Relaxed structures: amorphous SiO2/HfO2 with an oxide layer of 50% Eu and 50% Ta

Each slab has the added oxide between SiO2 below and HfO2 above. Learned potentials melted, quenched and relaxed it. DFT then relaxed only its middle, for up to 12 steps.

A slab (Eu4Hf24O112Si24Ta4), relaxed in r2SCAN:
168
Lattice="10.5 0 0 0 10.5 0 0 0 29" pbc="T T F"
O 7.79 6.24 5.046
O 10.41 6.859 5.037
O 4.939 6.402 5.098
O 6.233 4.165 5.271
O 9.533 4.225 5.377
O 2.525 7.428 5.421
O 0.733 9.463 5.408
O 2.498 0.951 5.587
Si 6.339 5.727 5.602
Si 9.263 5.832 5.629
O 10.414 1.648 5.693
O 7.831 2.153 5.668
O 5.089 1.95 5.83
Si 0.988 7.881 5.757
Si 1.001 0.464 6.034
Si 6.422 2.822 6.139
Si 9.294 2.764 6.102
Si 3.802 6.824 6.213
Si 3.625 1.691 6.498
O 2.949 3.075 6.985
O 3.467 5.588 7.247
O 6.349 5.993 7.208
O 4.55 7.909 7.178
O 9.305 6.053 7.253
O 0.857 7.606 7.359
O 0.977 0.293 7.64
O 1.061 4.887 7.596
O 3.947 0.714 7.732
O 9.174 3.035 7.726
O 6.599 3.22 7.726
O 7.126 8.416 7.683
Si 2.572 4.368 7.859
Si 5.906 7.375 7.913
Si 0.24 6.236 7.989
O 9.079 9.995 8.372
O 6.504 0.295 8.476
Si 7.905 3.385 8.703
Si 7.565 9.588 8.702
Si 4.987 0.63 8.941
Si 0.081 10.351 8.892
O 2.945 4.37 9.431
O 8.179 4.799 9.514
O 10.393 6.156 9.546
O 5.669 7.145 9.518
O 0.886 9.153 9.608
O 4.47 9.893 9.816
O 10.361 1.051 9.92
O 4.934 1.956 9.891
O 7.787 2.34 9.97
O 10.411 3.646 10.31
O 7.404 8.957 10.254
Si 9.538 5.011 10.423
O 2.011 2.306 10.661
Si 0.398 2.201 10.877
Si 2.643 3.769 10.881
Si 6.305 7.779 10.863
Si 1.23 8.863 11.167
O 1.523 7.287 11.363
Si 4.182 9.797 11.404
Si 4.887 2.153 11.507
Si 7.774 2.352 11.634
O 2.644 9.499 11.597
O 3.929 3.444 11.827
O 5.246 8.63 11.813
O 1.906 4.807 11.894
O 9.859 5.759 11.866
O 7.168 6.918 11.891
O 10.492 9.395 12.01
O 4.513 0.717 12.139
O 6.228 2.738 12.137
O 8.042 0.864 12.184
O 8.375 3.761 12.165
Si 0.906 6.085 12.202
O 0.111 1.965 12.414
Eu 8.466 9.21 12.412
Eu 6.85 5.045 13.352
O 4.779 6.29 13.523
O 1.136 6.262 13.788
O 1.909 0.087 13.939
O 9.354 7.896 14.058
Eu 3.08 4.726 14.183
Hf 0.71 1.621 14.264
O 1.984 2.957 14.539
O 5.102 3.809 14.74
O 4.198 8.998 14.915
O 9.525 2.397 15.137
O 6.83 6.952 15.112
Ta 4.916 7.315 15.084
Ta 10.46 7.082 15.234
O 7.857 4.792 15.443
Hf 2.488 9.916 15.607
O 1.224 8.295 15.719
O 0.133 5.1 15.854
O 3.509 6.296 15.862
O 0.843 0.607 16.21
Ta 9.313 3.864 16.216
O 3.741 1.012 16.38
Hf 4.895 2.799 16.383
O 6.711 1.949 16.601
O 9.021 7.215 16.615
Ta 7.391 6.359 16.973
O 5.516 7.2 17.126
O 3.388 3.95 17.213
O 5.86 4.663 17.646
O 8.582 4.924 17.813
Hf 4.025 5.85 17.834
O 9.974 2.736 17.939
O 2.34 9.448 17.867
O 5.541 9.973 17.949
O 8.874 10.361 17.885
Hf 0.256 0.836 18.045
Hf 7.068 0.818 18.139
Hf 3.626 0.522 18.379
O 2.144 6.224 18.411
O 4.989 2.021 18.627
O 7.449 7.568 18.699
O 1.981 1.631 18.76
Eu 1.988 3.867 19.088
O 4.126 7.348 19.346
O 0.15 7.697 19.326
Hf 2.096 8.034 19.335
O 7.504 2.355 19.366
Hf 5.678 8.592 19.381
Hf 9.103 8.849 19.39
Hf 5.778 3.657 19.467
Hf 8.957 3.842 19.461
O 4.02 4.649 19.789
O 0.116 10.262 19.817
O 7.276 9.924 19.933
O 0.167 4.69 19.953
O 7.303 4.875 19.992
O 3.925 9.873 19.972
O 2.069 3.531 21.536
O 5.567 3.529 21.536
O 9.067 3.53 21.537
O 2.065 8.78 21.537
O 5.568 8.78 21.539
O 9.067 8.78 21.539
O 2.069 0.805 21.732
O 5.57 0.804 21.731
O 9.067 0.804 21.736
O 2.071 6.056 21.729
O 5.567 6.055 21.732
O 9.068 6.053 21.735
Hf 0.319 4.941 22.02
Hf 3.818 4.941 22.021
Hf 7.317 4.942 22.021
Hf 0.318 10.191 22.023
Hf 3.818 10.192 22.021
Hf 7.318 10.191 22.025
Hf 2.069 2.277 23.119
Hf 5.569 2.276 23.119
Hf 9.068 2.276 23.121
Hf 2.07 7.525 23.119
Hf 5.568 7.526 23.121
Hf 9.069 7.526 23.122
O 0.319 1.128 23.546
O 3.819 1.129 23.546
O 0.319 3.567 23.49
O 3.818 3.569 23.492
O 7.314 3.568 23.491
O 0.321 6.376 23.545
O 3.819 6.378 23.548
O 7.317 6.379 23.545
O 0.318 8.816 23.494
O 3.814 8.819 23.491
O 7.318 8.818 23.497
O 7.317 1.129 23.55

A slab (Eu4Hf24O112Si24Ta4), relaxed in r2SCAN:
168
Lattice="10.5 0 0 0 10.5 0 0 0 29" pbc="T T F"
O 7.074 5.351 5.042
O 8.519 3.264 5.113
O 4.987 6.878 5.202
O 9.658 9.838 5.234
O 0.181 1.954 5.382
O 0.359 4.674 5.394
O 10.15 7.222 5.405
O 5.812 2.971 5.48
O 3.707 4.437 5.517
O 2.232 6.563 5.472
O 7.643 7.976 5.483
Si 7.146 3.866 5.711
Si 6.57 6.749 5.693
Si 9.993 3.36 5.805
Si 3.713 6.039 5.865
Si 9.18 8.419 5.91
Si 0.029 0.477 6.033
Si 0.732 6.16 5.974
O 3.584 1.677 6.125
Si 4.358 3.107 6.214
O 1.559 10.446 6.242
Si 2.772 0.63 7.084
O 7.267 3.893 7.335
O 6.54 6.491 7.281
O 9.819 3.483 7.416
O 9.779 0.637 7.478
O 3.912 6.239 7.469
O 9.44 8.628 7.529
O 0.684 6.24 7.604
O 3.672 9.899 7.685
O 4.418 3.445 7.784
O 2.139 1.494 8.312
Si 8.556 4.02 8.29
Si 5.299 6.483 8.293
O 8.817 5.601 8.613
Si 9.726 9.904 8.554
O 5.182 7.96 8.909
Si 10.386 6.031 8.98
Si 4.008 9.062 9.02
Si 4.491 4.082 9.262
O 5.573 5.294 9.337
O 0.619 9.637 9.297
O 8.337 3.105 9.584
O 2.747 8.265 9.653
O 8.579 9.897 9.69
O 0.515 4.758 9.795
O 3.158 4.855 9.815
Si 1.644 1.424 9.915
O 4.696 10.206 9.926
O 0.006 1.654 9.952
O 0.201 7.253 10.014
O 4.973 2.893 10.22
Si 1.283 8.524 10.304
Si 1.847 4.375 10.62
Si 9.288 2.399 10.677
O 2.063 2.795 10.703
O 2.176 0.271 10.875
Si 8.272 10.179 11.252
Si 5.206 10.162 11.417
O 8.45 1.266 11.481
O 6.753 9.758 11.552
Si 5.164 2.672 11.799
O 9.553 3.523 11.839
O 1.338 8.462 11.933
O 4.972 1.103 12.119
O 6.669 3.117 12.183
O 1.71 4.922 12.199
O 4.467 9.134 12.423
O 9.152 9.415 12.373
O 4.056 3.461 12.638
Ta 8.132 3.816 13.132
Eu 2.491 10.254 13.122
Eu 0.34 6.859 13.189
O 6.654 7.386 13.424
O 8.765 5.721 13.488
O 1.79 1.921 13.603
Ta 2.434 3.667 13.637
Si 9.031 9.614 14.038
Hf 5.683 9.086 14.132
O 6.727 4.695 14.26
Si 7.335 6.247 14.269
O 9.981 0.333 14.508
O 8.716 2.845 14.537
O 7.487 9.86 14.456
O 9.674 8.215 14.585
O 4.304 10.464 14.718
O 0.904 3.882 15.026
O 3.437 4.276 15.078
O 1.366 6.437 15.061
O 1.935 9.413 15.091
Hf 0.205 1.962 15.385
O 4.997 7.841 15.466
O 7.343 6.42 15.896
O 1.824 1.451 16.291
Hf 2.103 5.036 16.426
Eu 0.672 8.097 16.429
Hf 3.158 10.495 16.404
Eu 7.653 3.866 16.514
Ta 5.504 6.715 16.893
O 9.517 2.402 16.95
O 3.779 6.049 17.237
O 4.87 0.209 17.517
O 2.352 9.04 17.616
O 1.347 6.368 17.739
O 6.424 2.585 17.806
O 6.229 5.145 17.835
O 5.893 8.023 18.102
O 2.358 4.01 18.273
O 9.068 4.419 18.311
O 9.67 7.788 18.37
O 9.223 0.485 18.606
O 2.5 0.871 18.814
Ta 9.291 2.372 18.933
Hf 5.8 0.956 19.017
Hf 2.547 5.976 19.348
Hf 6.034 3.936 19.449
Hf 9.231 6.062 19.497
Hf 2.551 9.485 19.49
Hf 9.157 9.274 19.575
O 4.582 2.419 19.705
Hf 2.481 2.56 19.656
O 3.631 7.674 19.691
O 0.421 2.576 19.802
O 7.625 2.481 19.89
O 7.142 10.04 19.947
O 7.81 7.684 20.044
O 4.189 4.967 20.087
O 0.627 5.528 20.125
Hf 5.873 8.191 20.062
O 0.615 9.614 20.143
O 4.456 10.04 20.131
O 7.513 5.135 20.192
O 2.365 1.237 21.722
O 5.87 1.234 21.721
O 9.368 1.236 21.725
O 2.365 6.488 21.724
O 5.87 6.484 21.719
O 9.371 6.485 21.719
O 2.368 3.958 21.918
O 5.868 3.956 21.912
O 9.369 3.957 21.921
O 2.367 9.209 21.921
O 5.869 9.206 21.915
O 9.367 9.208 21.916
Hf 0.619 5.073 22.207
Hf 4.118 5.072 22.203
Hf 7.619 5.071 22.201
Hf 0.616 10.323 22.207
Hf 4.119 10.321 22.204
Hf 7.618 10.323 22.206
Hf 2.368 2.485 23.307
Hf 5.868 2.486 23.305
Hf 9.367 2.485 23.311
Hf 2.367 7.736 23.309
Hf 5.869 7.734 23.305
Hf 9.367 7.735 23.305
O 0.618 1.191 23.682
O 4.117 1.189 23.676
O 7.618 1.191 23.681
O 0.619 3.634 23.735
O 4.119 3.631 23.73
O 7.614 3.633 23.732
O 0.616 6.44 23.682
O 4.12 6.438 23.677
O 7.619 6.44 23.675
O 0.615 8.883 23.733
O 4.119 8.88 23.731
O 7.617 8.882 23.732

A slab (Eu4Hf24O112Si24Ta4), relaxed in r2SCAN:
168
Lattice="10.5 0 0 0 10.5 0 0 0 29" pbc="T T F"
O 1.726 0.815 5.021
O 8.563 4.352 5.074
O 9.904 9.843 5.142
O 4.494 1.259 5.22
O 8.873 7.211 5.154
O 7.326 1.817 5.345
O 9.898 2.016 5.379
O 2.766 3.223 5.402
O 5.592 3.574 5.626
Si 0.227 0.651 5.683
Si 2.967 1.622 5.713
Si 8.208 5.837 5.73
O 6.58 5.995 5.683
Si 8.563 2.838 5.76
Si 5.797 2.002 5.888
O 1.761 5.754 5.907
Si 9.53 8.482 5.969
Si 2.728 4.519 6.356
Si 5.654 4.928 6.491
O 0.451 7.987 6.524
O 4.114 5.325 6.617
Si 1.43 6.865 7.058
O 8.553 8.902 7.183
O 0.432 0.506 7.299
O 2.876 1.287 7.307
O 8.64 5.703 7.301
O 8.455 3.114 7.374
O 5.712 1.647 7.458
O 2.737 7.598 7.688
O 2.188 3.916 7.771
O 4.408 9.675 7.792
O 6.353 4.644 7.938
Si 7.969 4.474 8.148
Si 1.719 0.686 8.282
O 0.811 6.047 8.31
Si 5.361 0.364 8.392
Si 3.336 8.767 8.58
O 6.681 10.021 8.601
Si 8.082 9.222 8.68
Si 1.695 4.877 9.03
O 2.119 9.776 8.951
O 9.266 10.031 9.446
O 1.428 1.62 9.566
O 7.771 7.926 9.635
O 8.341 4.467 9.685
O 4.763 0.901 9.775
O 2.953 5.572 9.774
O 3.892 8.069 9.933
O 0.768 4.219 10.174
Si 3.248 6.806 10.767
Si 9.446 10.262 11.049
Si 1.524 1.199 11.118
O 3.773 3.081 11.089
Si 4.363 1.6 11.177
Si 8.201 4.751 11.267
Si 7.932 7.763 11.25
O 0.586 10.369 11.411
O 8.745 1.087 11.509
O 2.988 0.648 11.625
O 8.529 6.299 11.568
O 2.012 7.315 11.647
Si 0.507 3.863 11.722
O 4.452 6.295 11.789
O 8.992 8.875 11.781
O 6.863 4.17 11.899
O 9.403 3.917 12.027
O 6.54 7.916 12.041
O 0.977 2.366 12.056
O 5.544 1.635 12.263
Eu 4.772 4.06 12.817
O 1.269 4.852 12.76
Si 5.204 7.419 12.8
Eu 2.168 9.14 12.829
Eu 7.596 2.133 13.002
O 4.213 8.622 13.101
O 3.375 2.548 14.018
O 5.456 6.487 14.105
O 7.656 0.221 14.168
Ta 1.035 5.958 14.3
O 0.975 7.852 14.371
O 6.15 3.372 14.491
O 1.947 0.012 14.853
O 4.967 0.207 15.139
O 10.014 5.426 15.118
Ta 3.38 1.208 15.196
O 9.7 2.321 15.345
O 2.289 5.514 15.548
Ta 6.774 10.375 15.696
O 6.877 8.494 15.815
Hf 5.615 6.91 16.089
O 7.308 5.525 16.186
Eu 0.383 9.166 16.175
Hf 6.284 3.815 16.349
O 7.042 1.729 16.444
O 4.66 5.115 16.641
O 9.322 7.607 16.632
O 8.895 10.32 16.626
O 3.991 7.984 16.653
O 3.734 2.104 16.823
Ta 8.989 1.815 16.876
Hf 9.238 5.581 17.011
O 8.16 3.619 17.526
Hf 2.682 5.383 17.58
O 0.579 4.626 17.668
O 1.78 9.99 17.83
O 1.487 7.172 17.902
O 6.688 10.084 17.895
O 6.524 7.199 17.991
Hf 8.089 8.53 18.029
O 10.294 1.553 18.297
O 5.605 3.26 18.316
Hf 3.071 8.463 18.323
Si 4.119 2.545 18.365
O 2.934 3.64 18.647
O 9.133 6.535 18.843
O 3.811 6.498 18.925
O 9.793 9.101 19.077
O 4.283 1.202 19.224
Hf 0.697 0.047 19.481
Hf 0.682 3.526 19.493
Hf 7.372 3.548 19.546
Hf 5.837 0.006 19.649
Hf 0.334 7.122 19.649
O 4.538 8.907 19.574
O 9.296 3.728 19.685
Hf 5.599 7.048 19.712
O 7.054 1.657 20.127
O 6.74 5.341 20.139
O 1.358 5.383 20.092
O 1.678 8.736 20.11
O 7.022 8.698 20.101
O 1.53 1.759 20.16
O 0.415 0.024 21.767
O 5.664 0.026 21.773
O 0.417 3.525 21.766
O 5.667 3.525 21.772
O 0.415 7.026 21.767
O 5.665 7.027 21.773
O 2.943 0.026 21.967
O 8.192 0.027 21.97
O 2.946 3.526 21.966
O 8.194 3.526 21.97
O 2.944 7.025 21.966
O 8.193 7.029 21.97
Hf 1.832 1.776 22.25
Hf 7.081 1.777 22.258
Hf 1.833 5.274 22.251
Hf 7.083 5.276 22.256
Hf 1.831 8.775 22.251
Hf 7.079 8.777 22.259
Hf 4.415 0.025 23.357
Hf 9.668 0.025 23.354
Hf 4.418 3.524 23.356
Hf 9.67 3.525 23.354
Hf 4.416 7.024 23.357
Hf 9.668 7.026 23.354
O 0.463 1.776 23.722
O 5.712 1.775 23.729
O 0.464 5.273 23.722
O 5.713 5.275 23.727
O 0.463 8.776 23.725
O 5.711 8.775 23.732
O 3.271 1.776 23.779
O 8.523 1.777 23.783
O 3.272 5.275 23.78
O 8.524 5.278 23.782
O 3.27 8.775 23.779
O 8.524 8.778 23.783

A slab (Eu4Hf24O112Si24Ta4), relaxed in r2SCAN:
168
Lattice="10.5 0 0 0 10.5 0 0 0 29" pbc="T T F"
O 9.453 1.031 5.016
O 2.692 1.472 5.028
O 0.976 9.902 5.008
O 9.105 8.671 5.214
O 3.424 9.337 5.201
O 3.265 4.152 5.25
O 4.354 6.725 5.274
O 8.498 3.562 5.397
Si 9.963 10.041 5.527
O 0.69 3.065 5.646
Si 2.359 10.477 5.623
O 5.934 4.643 5.686
O 8.193 6.123 5.741
Si 9.647 2.476 5.811
Si 2.338 2.895 5.778
Si 4.397 5.188 5.889
Si 4.208 8.184 6.021
Si 7.524 4.675 6.126
Si 8.807 7.499 6.347
O 5.645 8.907 6.299
O 9.979 10.101 7.149
O 10.143 7.243 7.211
O 2.252 0.192 7.255
O 2.799 2.696 7.335
O 9.347 2.107 7.374
O 3.351 7.867 7.374
O 7.481 0.161 7.501
O 3.961 5.355 7.457
O 7.769 8.031 7.454
Si 6.704 9.219 7.484
O 7.533 4.379 7.712
Si 9.003 0.622 7.931
Si 2.952 1.328 8.199
Si 3.072 6.487 8.209
O 1.5 6.109 8.343
O 4.458 0.77 8.463
Si 0.007 6.601 8.632
O 5.88 9.04 8.846
O 9.432 5.483 9.068
Si 7.937 4.871 9.247
O 9.113 0.419 9.505
O 2.322 1.735 9.641
O 3.716 6.704 9.639
Si 5.1 10.267 9.561
O 0.12 7.633 9.88
O 6.992 6.004 10.069
O 7.982 3.611 10.274
O 3.783 9.537 10.261
Si 3.739 7.945 10.638
O 6.09 0.212 10.735
Si 2.289 1.971 11.268
O 5.184 7.786 11.311
Eu 8.433 9.993 11.29
Si 6.538 6.856 11.399
Si 0.771 7.66 11.365
O 2.381 7.833 11.465
O 1.104 0.964 11.782
O 1.709 3.437 11.801
Si 7.488 3.385 11.813
O 5.9 3.7 11.844
O 3.674 1.628 11.977
O 7.62 7.909 11.971
O 0.049 8.927 12.033
O 0.687 6.188 12.078
O 7.783 1.863 12.326
Eu 4.831 10.376 12.617
O 3.631 5.028 12.65
O 6.136 6.036 12.779
O 8.297 4.302 12.867
Si 5.179 4.646 12.984
Ta 1.667 4.898 13.04
O 2.726 9.72 13.238
Ta 0.959 10.345 13.29
O 9.487 0.368 13.387
O 6.994 10.237 13.38
Si 8.015 0.958 13.696
O 0.081 4.449 14.035
O 5.108 8.508 14.105
Si 9.005 4.905 14.204
Hf 6.992 7.852 14.214
O 8.695 6.497 14.315
O 5.411 4.029 14.417
O 0.694 8.747 14.604
O 1.43 1.018 14.747
O 2.259 5.896 14.674
Eu 3.048 8.194 14.945
O 7.857 1.629 15.142
O 8.428 8.97 15.191
O 2.588 3.348 15.565
Si 9.962 8.631 15.649
O 8.422 4.433 15.672
O 6.525 6.74 15.803
Ta 2.677 1.496 16.123
O 3.354 10.073 16.244
Eu 6.273 3.41 16.334
Ta 2.864 5.077 16.419
O 4.579 1.709 16.456
O 3.726 6.865 16.575
O 10.046 7.318 16.556
O 10.164 9.949 16.64
Hf 8.317 0.539 16.827
Hf 8.356 6.261 16.779
O 6.696 10.07 17.066
O 4.495 4.577 17.169
Hf 4.859 10.374 17.637
O 1.557 4.952 17.745
O 1.811 1.415 17.784
O 7.444 2.04 17.823
Hf 5.377 6.62 17.788
O 6.88 5.074 17.907
O 7.326 7.62 17.943
O 1.951 8.514 18.261
O 9.413 0.677 18.634
O 9.346 5.672 18.619
O 4.748 8.583 18.562
Hf 0.384 9.663 18.571
O 4.255 0.938 19.174
O 4.119 6.251 19.291
Hf 0.551 4.909 19.45
O 9.598 8.539 19.407
Hf 2.52 1.548 19.743
Hf 8.136 1.76 19.743
Hf 7.793 4.871 19.716
Hf 3.064 7.791 19.68
Hf 7.702 8.493 19.694
O 9.344 3.455 19.814
O 7.058 10.347 20.133
O 6.758 3.219 20.213
O 1.568 3.265 20.151
O 1.409 6.584 20.196
O 1.455 10.422 20.159
O 6.917 6.683 20.258
O 2.782 1.484 21.837
O 8.033 1.483 21.839
O 2.781 4.978 21.835
O 8.031 4.98 21.84
O 2.78 8.483 21.832
O 8.029 8.481 21.838
O 0.254 1.486 22.033
O 5.504 1.479 22.027
O 0.252 4.982 22.031
O 5.503 4.976 22.032
O 0.252 8.483 22.033
O 5.502 8.477 22.029
Hf 1.371 3.234 22.321
Hf 6.621 3.228 22.32
Hf 1.366 6.732 22.317
Hf 6.617 6.728 22.32
Hf 1.368 10.234 22.319
Hf 6.619 10.229 22.32
Hf 4.036 1.477 23.421
Hf 9.284 1.483 23.424
Hf 4.033 4.975 23.421
Hf 9.284 4.98 23.424
Hf 4.03 8.477 23.418
Hf 9.281 8.481 23.423
O 2.74 3.232 23.796
O 5.183 3.224 23.846
O 7.99 3.231 23.797
O 10.432 3.234 23.85
O 2.736 6.733 23.788
O 5.177 6.726 23.844
O 7.986 6.734 23.795
O 10.428 6.73 23.846
O 2.738 10.229 23.792
O 5.18 10.228 23.842
O 7.987 10.231 23.795
O 10.429 10.233 23.845

A slab (Eu4Hf24O112Si24Ta4), relaxed in r2SCAN:
168
Lattice="10.5 0 0 0 10.5 0 0 0 30" pbc="T T F"
O 9.097 1.572 5.431
O 8.231 4.339 5.519
O 7.171 6.848 5.521
O 8.261 9.441 5.577
O 0.413 10.182 5.82
Si 9.341 0.075 6.082
Si 8.939 3.014 6.223
O 5.529 4.785 6.191
Si 7.1 5.345 6.201
Si 7.196 8.347 6.209
O 5.653 8.899 6.226
O 3.192 10.084 6.172
O 5.599 0.946 6.405
O 2.897 3.779 6.644
O 10.487 3.394 6.734
Si 4.717 10.113 6.792
Si 1.708 10.411 6.804
O 1.726 1.472 7.242
O 7.702 2.66 7.246
Si 4.393 4.19 7.25
Si 1.526 3.075 7.308
Si 6.295 1.896 7.543
O 9.164 0.213 7.7
O 7.702 8.119 7.738
O 7.541 5.536 7.761
O 5.116 2.912 7.945
O 1.435 9.415 8.06
O 4.487 10.1 8.401
O 4.138 5.215 8.483
O 6.744 0.899 8.735
Si 7.386 6.855 8.705
O 1.603 3.578 8.841
Si 8.28 0.438 9.02
O 5.848 6.997 9.204
Si 1.628 9.454 9.697
Si 4.634 6.058 9.756
O 8.871 1.617 9.953
O 9.587 4.04 9.968
O 8.378 9.612 9.981
Si 4.424 10.283 9.95
Si 0.716 3.987 10.132
O 8.296 7.016 10.066
O 1.013 8.048 10.188
O 1.065 0.351 10.323
O 3.369 6.87 10.277
O 3.119 9.446 10.35
O 4.259 1.306 10.477
O 1.161 5.449 10.543
O 6.979 3.414 10.645
O 5.782 9.743 10.589
Si 8.554 3.007 10.692
Si 1.875 6.847 10.912
O 5.135 5.159 11.01
Si 8.375 8.356 11.015
O 1.045 2.857 11.239
Si 1.211 1.308 11.652
Si 5.957 4.014 11.788
Si 4.209 1.461 12.104
O 6.969 8.305 12.06
Si 6.325 9.895 12.098
O 9.508 8.466 12.166
O 8.839 2.973 12.288
O 4.933 2.885 12.397
O 2.639 1.262 12.482
O 1.853 6.989 12.489
O 7.67 0.112 12.603
O -0.001 0.829 12.6
O 5.073 0.218 12.797
O 6.807 4.669 13.029
Ta 9.379 10.125 13.551
Ta 8.647 3.91 13.924
O 9.039 5.741 14.005
Eu 6.974 6.891 13.988
Eu 0.437 7.205 14.012
O 4.91 7.566 14.31
O 0.519 9.432 14.304
O 10.392 3.473 14.493
O 8.667 8.451 14.702
O 8.918 0.694 14.998
O 2.259 7.787 15.27
O 7.776 3.19 15.417
Si 3.849 7.774 15.465
O 1.869 1.649 15.873
O 2.1 4.66 15.995
Eu 1.738 9.993 16.03
Hf 0.768 3.128 16.169
O 7.134 6.878 16.233
O 4.101 9.283 16.18
Hf 7.931 1.479 16.532
O 5.823 1.552 16.633
O 4.075 6.542 16.599
Hf 8.574 8.204 16.729
O 7.361 9.891 16.872
Si 3.213 5.179 17
O 9.795 2.089 17.302
O 10.181 6.77 17.309
O 10.387 9.454 17.328
O 4.418 4.179 17.402
Hf 5.413 10.071 17.462
Eu 5.939 6.394 18.111
Hf 5.444 2.686 18.33
O 0.447 4.102 18.283
O 2.459 5.52 18.433
O 7.691 7.778 18.519
O 7.277 1.548 18.562
O 1.676 0.814 18.741
O 4.459 0.861 18.66
O 6.723 4.304 18.687
O 2.165 8.423 18.666
O 5 8.478 18.684
Ta 0.41 5.988 18.843
Ta 0.639 9.533 19.125
Hf 0.203 2.268 19.212
O 9.766 0.406 19.699
O 9.311 5.64 19.784
O 10.162 8.039 19.818
O 4.042 2.996 19.906
Hf 3.557 8.241 20.172
Hf 3.129 1.04 20.261
Hf 7.959 1.041 20.337
O 9.185 2.833 20.307
Hf 7.83 4.357 20.328
Hf 3.085 4.746 20.339
O 4.275 6.273 20.256
Hf 8.227 7.823 20.361
O 1.602 2.69 20.692
O 1.452 6.016 20.657
O 7.313 9.645 20.704
O 6.716 2.666 20.849
O 6.995 6.247 20.773
O 1.658 9.802 20.814
O 4.21 9.939 20.78
O 2.818 0.98 22.416
O 8.07 0.987 22.422
O 2.82 4.484 22.417
O 8.07 4.478 22.422
O 2.82 7.982 22.421
O 8.069 7.982 22.421
O 0.291 0.981 22.611
O 5.542 0.983 22.611
O 0.292 4.483 22.613
O 5.542 4.481 22.615
O 0.291 7.982 22.615
O 5.543 7.981 22.616
Hf 1.407 2.732 22.897
Hf 6.66 2.732 22.907
Hf 1.408 6.233 22.903
Hf 6.657 6.231 22.905
Hf 1.407 9.732 22.901
Hf 6.657 9.733 22.903
Hf 4.071 0.98 24.001
Hf 9.323 0.982 24.006
Hf 4.07 4.48 24.003
Hf 9.323 4.481 24.006
Hf 4.072 7.98 24.005
Hf 9.322 7.981 24.005
O 2.776 2.733 24.371
O 5.218 2.729 24.43
O 8.027 2.735 24.385
O 10.471 2.731 24.426
O 2.776 6.232 24.378
O 5.218 6.23 24.429
O 8.027 6.233 24.378
O 10.469 6.232 24.429
O 2.777 9.736 24.376
O 5.218 9.731 24.427
O 8.027 9.735 24.376
O 10.469 9.732 24.429
